Relaxed structures: Fe13Ir3

In Fe13Ir3, a fraction x of the Ir atoms was replaced by Co. Every composition used one cell of 16 atoms with 3 of these sites, and the atoms and the lattice relaxed.

Fe13Ir3 (P4/mmm), spin-polarized, relaxed in r2SCAN+rVV10:
{"group": "P4/mmm", "cell": {"a": 5.829, "c": 5.807}, "sites": [["Fe", "1a", 0, 0, 0], ["Fe", "2e", 0, 0.5, 0.5], ["Fe", "2f", 0, 0.5, 0], ["Fe", "8r", 0.2472, 0.2472, 0.247], ["Ir", "1b", 0, 0, 0.5], ["Ir", "1c", 0.5, 0.5, 0], ["Ir", "1d", 0.5, 0.5, 0.5]]}

Fe13Ir3 (P4/mmm), spin-polarized, relaxed in HSE06:
{"group": "P4/mmm", "cell": {"a": 5.86, "c": 5.997}, "sites": [["Fe", "1a", 0, 0, 0], ["Fe", "2e", 0, 0.5, 0.5], ["Fe", "2f", 0, 0.5, 0], ["Fe", "8r", 0.2477, 0.2477, 0.247], ["Ir", "1b", 0, 0, 0.5], ["Ir", "1c", 0.5, 0.5, 0], ["Ir", "1d", 0.5, 0.5, 0.5]]}

Fe13CoIr2 (P4/mmm), spin-polarized, relaxed in r2SCAN+rVV10:
{"group": "P4/mmm", "cell": {"a": 5.774, "c": 5.761}, "sites": [["Co", "1b", 0, 0, 0.5], ["Fe", "1a", 0, 0, 0], ["Fe", "2e", 0, 0.5, 0.5], ["Fe", "2f", 0, 0.5, 0], ["Fe", "8r", 0.2429, 0.2429, 0.2514], ["Ir", "1c", 0.5, 0.5, 0], ["Ir", "1d", 0.5, 0.5, 0.5]]}

Fe13CoIr2 (P4/mmm), spin-polarized, relaxed in HSE06:
{"group": "P4/mmm", "cell": {"a": 5.814, "c": 5.938}, "sites": [["Co", "1b", 0, 0, 0.5], ["Fe", "1a", 0, 0, 0], ["Fe", "2e", 0, 0.5, 0.5], ["Fe", "2f", 0, 0.5, 0], ["Fe", "8r", 0.2437, 0.2437, 0.2525], ["Ir", "1c", 0.5, 0.5, 0], ["Ir", "1d", 0.5, 0.5, 0.5]]}

Fe13Co2Ir (P4/mmm), spin-polarized, relaxed in PBEsol:
{"group": "P4/mmm", "cell": {"a": 5.654, "c": 5.647}, "sites": [["Co", "1b", 0, 0, 0.5], ["Co", "1c", 0.5, 0.5, 0], ["Fe", "1a", 0, 0, 0], ["Fe", "2e", 0, 0.5, 0.5], ["Fe", "2f", 0, 0.5, 0], ["Fe", "8r", 0.2457, 0.2457, 0.2459], ["Ir", "1d", 0.5, 0.5, 0.5]]}

Fe13Co2Ir (P4/mmm), spin-polarized, relaxed in r2SCAN+rVV10:
{"group": "P4/mmm", "cell": {"a": 5.722, "c": 5.72}, "sites": [["Co", "1b", 0, 0, 0.5], ["Co", "1c", 0.5, 0.5, 0], ["Fe", "1a", 0, 0, 0], ["Fe", "2e", 0, 0.5, 0.5], ["Fe", "2f", 0, 0.5, 0], ["Fe", "8r", 0.2466, 0.2466, 0.2469], ["Ir", "1d", 0.5, 0.5, 0.5]]}

Fe13Co2Ir (P4/mmm), spin-polarized, relaxed in HSE06:
{"group": "P4/mmm", "cell": {"a": 5.772, "c": 5.935}, "sites": [["Co", "1b", 0, 0, 0.5], ["Co", "1c", 0.5, 0.5, 0], ["Fe", "1a", 0, 0, 0], ["Fe", "2e", 0, 0.5, 0.5], ["Fe", "2f", 0, 0.5, 0], ["Fe", "8r", 0.2475, 0.2475, 0.2464], ["Ir", "1d", 0.5, 0.5, 0.5]]}

Fe13Co3 (P4/mmm), spin-polarized, relaxed in r2SCAN:
{"group": "P4/mmm", "cell": {"a": 5.693, "c": 5.699}, "sites": [["Co", "1b", 0, 0, 0.5], ["Co", "1c", 0.5, 0.5, 0], ["Co", "1d", 0.5, 0.5, 0.5], ["Fe", "1a", 0, 0, 0], ["Fe", "2e", 0, 0.5, 0.5], ["Fe", "2f", 0, 0.5, 0], ["Fe", "8r", 0.2515, 0.2515, 0.252]]}

Fe13Co3 (P4/mmm), spin-polarized, relaxed in r2SCAN+rVV10:
{"group": "P4/mmm", "cell": {"a": 5.672, "c": 5.678}, "sites": [["Co", "1b", 0, 0, 0.5], ["Co", "1c", 0.5, 0.5, 0], ["Co", "1d", 0.5, 0.5, 0.5], ["Fe", "1a", 0, 0, 0], ["Fe", "2e", 0, 0.5, 0.5], ["Fe", "2f", 0, 0.5, 0], ["Fe", "8r", 0.2514, 0.2514, 0.2519]]}

Fe13Co3 (P4/mmm), spin-polarized, relaxed in HSE06:
{"group": "P4/mmm", "cell": {"a": 5.72, "c": 5.904}, "sites": [["Co", "1b", 0, 0, 0.5], ["Co", "1c", 0.5, 0.5, 0], ["Co", "1d", 0.5, 0.5, 0.5], ["Fe", "1a", 0, 0, 0], ["Fe", "2e", 0, 0.5, 0.5], ["Fe", "2f", 0, 0.5, 0], ["Fe", "8r", 0.2527, 0.2527, 0.2532]]}
